Relaxed point defects in RhGa (Pm-3m)

Each is one defect in a periodic cell, named by the atoms that it adds and removes. Nearby atoms may have rearranged, and its site needn't be the most stable one. Unless it was free, the lattice is the bulk crystal's, which may come from another functional.

One Rh vacancy (Ga32Rh31), relaxed in r2SCAN:
63
Lattice="6.0057 -6.0057 -6.0057 6.0057 6.0057 -6.0057 6.0057 6.0057 6.0057" pbc="T T T"
Rh 9.012 0 -9.012
Ga 7.51 -1.506 -7.51
Ga 7.51 1.506 -7.51
Ga 10.507 1.505 -7.512
Rh 6.006 -2.969 -6.006
Rh 6.006 0 -6.006
Rh 9.009 0 -6.006
Rh 6.006 2.969 -6.006
Rh 9.005 3.007 -6.006
Rh 12.011 3.003 -6.006
Ga 4.573 -4.573 -4.573
Ga 4.573 4.573 -4.573
Ga 7.438 4.573 -4.573
Ga 4.501 -1.506 -4.501
Ga 7.51 -1.506 -4.501
Ga 4.501 1.506 -4.501
Ga 7.51 1.506 -4.501
Ga 10.507 1.505 -4.5
Ga 10.505 4.501 -4.501
Ga 13.518 4.501 -4.501
Rh 3.003 -3.003 -3.003
Rh 6.006 -3.007 -3.007
Rh 2.999 0 -2.999
Rh 6.006 0 -3.003
Rh 9.012 0 -2.999
Rh 3.003 3.003 -3.003
Rh 6.006 3.007 -3.007
Rh 9.009 3.003 -3.003
Rh 12.011 2.999 -2.999
Rh 6.006 6.006 -2.969
Rh 9.005 6.006 -3.007
Rh 12.011 6.006 -3.003
Ga 4.5 -1.505 -1.505
Ga 7.512 -1.505 -1.505
Ga 4.5 1.505 -1.505
Ga 7.512 1.505 -1.505
Ga 4.501 4.501 -1.506
Ga 7.51 4.501 -1.506
Ga 10.507 4.5 -1.505
Ga 7.51 7.51 -1.506
Ga 10.507 7.512 -1.505
Ga 1.433 -1.433 -1.433
Ga 1.433 1.433 -1.433
Ga 10.579 1.433 -1.433
Rh 3.037 0 0
Rh 6.006 0 0
Rh 8.975 0 0
Rh 2.999 2.999 0
Rh 6.006 3.003 0
Rh 9.012 2.999 0
Rh 6.006 6.006 0
Rh 9.009 6.006 0
Rh 9.012 9.012 0
Ga 1.433 1.433 1.433
Ga 4.5 1.505 1.505
Ga 7.512 1.505 1.505
Ga 4.501 4.501 1.506
Ga 7.51 4.501 1.506
Ga 7.51 7.51 1.506
Rh 3.003 3.003 3.003
Rh 6.006 3.007 3.007
Rh 6.006 6.006 2.969
Ga 4.573 4.573 4.573
